Relaxed surfaces of SmZrPt6 (Fm-3m)

Miller indices refer to the conventional cell with roughly a = 8.2 Å. A slab's termination, or an adsorbate's site, needn't be the most stable one. Unless it was free, the lattice is the bulk crystal's, which may come from another functional.

A (111) slab (12 Pt, 2 Sm and 2 Zr atoms), relaxed in r2SCAN with the first 8 atoms held:
16
Lattice="5.7657 0 0 -2.8828 4.9932 0 0 0 22.5215" pbc="T T F"
Pt 1.433 0.827 6.489
Pt 4.333 0.827 6.489
Pt 2.883 3.339 6.489
Zr 0 3.329 6.585
Sm 0 0 8.834
Pt 2.883 0 8.834
Pt -1.441 2.497 8.834
Pt 1.441 2.497 8.834
Pt 0 1.695 11.21
Zr 2.883 1.664 11.217
Pt -1.415 4.146 11.21
Pt 1.415 4.146 11.21
Pt 1.486 0.858 13.437
Pt 4.28 0.858 13.437
Pt 2.883 3.278 13.437
Sm 0 3.329 13.793

A (111) slab with OH added as an adsorbate (1 H, 1 O, 36 Pt, 6 Sm and 6 Zr atoms), relaxed in r2SCAN with the first 24 atoms held:
50
Lattice="0 9.9865 0 -8.6485 4.9932 0 0 0 22.5215" pbc="T T F"
Sm -5.766 3.329 6.263
Sm 0 3.329 6.263
Sm -2.883 8.322 6.263
Pt -1.489 0.86 6.598
Pt -2.883 3.274 6.598
Pt -7.16 5.853 6.598
Pt -4.372 5.853 6.598
Pt -1.394 5.853 6.598
Pt -5.766 8.267 6.598
Pt 0 8.267 6.598
Pt -7.254 10.846 6.598
Pt -4.277 10.846 6.598
Zr -2.883 1.664 8.834
Pt 0 1.664 8.834
Pt -7.207 4.161 8.834
Pt -4.324 4.161 8.834
Pt -1.441 4.161 8.834
Zr -5.766 6.658 8.834
Pt -2.883 6.658 8.834
Zr 0 6.658 8.834
Pt -7.207 9.154 8.834
Pt -4.324 9.154 8.834
Pt -1.441 9.154 8.834
Pt -5.766 11.651 8.834
Pt -1.438 2.494 11.184
Pt -5.766 4.973 11.194
Sm -2.891 4.987 11.247
Pt -0.002 4.989 11.184
Pt -7.208 7.492 11.184
Pt -4.323 7.492 11.184
Pt -1.445 7.487 11.184
Sm -5.766 9.994 11.247
Pt -2.88 9.983 11.184
Pt -7.191 12.491 11.194
Pt -4.341 12.491 11.194
Sm -8.641 14.973 11.247
Zr 0 3.327 13.439
Zr -2.883 8.32 13.439
Pt -2.851 3.31 13.534
Pt -1.445 5.821 13.55
Pt -7.209 5.86 13.534
Pt -4.322 5.86 13.534
Pt -5.766 8.324 13.55
Pt -0.032 8.303 13.534
Pt -7.237 10.798 13.534
Pt -4.294 10.798 13.534
Pt -1.438 10.814 13.55
Zr -5.766 13.313 13.78
O -5.766 3.331 15.677
H -5.766 13.3 16.632

A (111) slab with O2H added as an adsorbate (1 H, 2 O, 36 Pt, 6 Sm and 6 Zr atoms), relaxed in r2SCAN with the first 24 atoms held:
51
Lattice="0 9.9865 0 -8.6485 4.9932 0 0 0 22.5215" pbc="T T F"
Sm -5.766 3.329 6.263
Sm 0 3.329 6.263
Sm -2.883 8.322 6.263
Pt -1.489 0.86 6.598
Pt -2.883 3.274 6.598
Pt -7.16 5.853 6.598
Pt -4.372 5.853 6.598
Pt -1.394 5.853 6.598
Pt -5.766 8.267 6.598
Pt 0 8.267 6.598
Pt -7.254 10.846 6.598
Pt -4.277 10.846 6.598
Zr -2.883 1.664 8.834
Pt 0 1.664 8.834
Pt -7.207 4.161 8.834
Pt -4.324 4.161 8.834
Pt -1.441 4.161 8.834
Zr -5.766 6.658 8.834
Pt -2.883 6.658 8.834
Zr 0 6.658 8.834
Pt -7.207 9.154 8.834
Pt -4.324 9.154 8.834
Pt -1.441 9.154 8.834
Pt -5.766 11.651 8.834
Sm -0.002 0.007 11.247
Pt -1.415 2.512 11.218
Pt -5.764 4.988 11.183
Sm -2.88 4.985 11.246
Pt -0.003 4.987 11.176
Pt -7.231 7.501 11.208
Pt -4.323 7.486 11.186
Pt -1.446 7.491 11.182
Sm -5.773 9.978 11.245
Pt -2.887 9.985 11.181
Pt -7.205 12.485 11.184
Pt -4.327 12.478 11.183
Zr -2.889 8.31 13.442
Zr -5.759 13.304 13.444
Pt -2.903 3.317 13.536
Pt -7.156 5.776 13.53
Pt -1.458 5.851 13.532
Pt -5.763 8.304 13.536
Pt -0.004 8.31 13.543
Pt -7.207 10.842 13.528
Pt -1.507 10.764 13.529
Pt -4.316 5.821 13.556
Pt -4.341 10.816 13.552
Zr -8.643 8.308 13.789
O -0.124 2.553 15.648
O -0.14 3.999 15.951
H -1.085 4.165 16.123

A (111) slab with O2H added as an adsorbate (1 H, 2 O, 36 Pt, 6 Sm and 6 Zr atoms), relaxed in r2SCAN with the first 24 atoms held:
51
Lattice="0 9.9865 0 -8.6485 4.9932 0 0 0 22.5215" pbc="T T F"
Sm -5.766 3.329 6.263
Sm 0 3.329 6.263
Sm -2.883 8.322 6.263
Pt -1.489 0.86 6.598
Pt -2.883 3.274 6.598
Pt -7.16 5.853 6.598
Pt -4.372 5.853 6.598
Pt -1.394 5.853 6.598
Pt -5.766 8.267 6.598
Pt 0 8.267 6.598
Pt -7.254 10.846 6.598
Pt -4.277 10.846 6.598
Zr -2.883 1.664 8.834
Pt 0 1.664 8.834
Pt -7.207 4.161 8.834
Pt -4.324 4.161 8.834
Pt -1.441 4.161 8.834
Zr -5.766 6.658 8.834
Pt -2.883 6.658 8.834
Zr 0 6.658 8.834
Pt -7.207 9.154 8.834
Pt -4.324 9.154 8.834
Pt -1.441 9.154 8.834
Pt -5.766 11.651 8.834
Sm 0 0.004 11.248
Pt -1.42 2.504 11.205
Pt -5.763 4.989 11.182
Sm -2.874 4.985 11.249
Pt 0 4.989 11.171
Pt -7.229 7.498 11.206
Pt -4.323 7.486 11.184
Pt -1.446 7.494 11.189
Sm -5.774 9.979 11.249
Pt -2.886 9.982 11.182
Pt -7.202 12.487 11.189
Pt -4.326 12.479 11.184
Zr -2.881 8.319 13.446
Zr -5.768 13.312 13.446
Pt -2.919 3.301 13.533
Pt -7.173 5.777 13.537
Pt -4.319 5.816 13.548
Pt -1.435 5.844 13.538
Pt -5.729 8.294 13.533
Pt -7.213 10.837 13.538
Pt -4.329 10.809 13.548
Pt -1.476 10.771 13.536
Pt 0 8.319 13.557
Zr 0 3.321 13.734
O -8.646 8 15.625
H -8.635 6.216 16.139
O -8.64 7.045 16.654
